Relaxed point defects in GaSi31Ni16 (I-43m)

Each is one defect in a periodic cell, named by the atoms that it adds and removes. Nearby atoms may have rearranged, and its site needn't be the most stable one. Unless it was free, the lattice is the bulk crystal's, which may come from another functional.

One interstitial H atom (GaHNi16Si31), relaxed in LDA with the lattice free:
49
Lattice="-5.4186 -5.4167 5.2506 5.4204 -5.4204 -5.2524 5.4185 -5.4185 5.2488" pbc="T T T"
Si 2.743 -2.742 -2.655
Si 2.716 -8.127 -2.615
Si 5.401 -8.113 -2.629
Si 8.03 -8.03 -2.65
Si 2.723 -5.411 -2.636
Si 5.407 -5.406 -2.647
Ni 1.391 -6.734 -1.294
Ni 6.73 -6.729 -1.295
Ni 4.07 -4.07 -1.306
Ni 1.431 -1.43 -1.339
Si 2.726 -8.126 -0.005
Si 5.412 -8.132 -0.007
Si 8.121 -8.12 -0.044
Si 0.004 -5.408 -0.004
Si 2.725 -5.407 0.017
Si 5.407 -5.406 0.017
Si 0.004 -2.711 -0.005
Si 2.728 -2.727 0.015
Ni 4.066 -12.172 1.328
Ni 6.797 -9.491 1.268
Ni 1.38 -9.446 1.315
Ni 4.069 -6.793 1.328
Ni 1.336 -4.064 1.33
H 4.096 -4.095 2.315
Si 5.501 -13.464 2.609
Si 2.695 -10.817 2.621
Si 5.442 -10.819 2.615
Si 5.444 -8.155 2.612
Si -0.007 -8.139 2.615
Si 2.709 -8.132 2.635
Si 2.627 -5.498 2.611
Si 5.507 -5.507 2.608
Si -2.681 -5.442 2.614
Si -0.017 -5.439 2.617
Ni 4.016 -4.015 3.795
Ni 4.074 -9.485 3.924
Ni -1.351 -4.071 3.926
Ni 1.316 -6.807 3.956
Si 5.428 -13.551 5.209
Si 2.714 -10.828 5.244
Si 2.709 -8.142 5.245
Si -2.707 -5.42 5.246
Si -0.009 -5.42 5.246
Si 2.715 -5.425 5.211
Ga 5.416 -5.415 5.201
Si -0.01 -8.14 5.268
Ni 4.073 -12.212 6.519
Ni 1.376 -9.485 6.578
Ni 4.028 -6.796 6.566
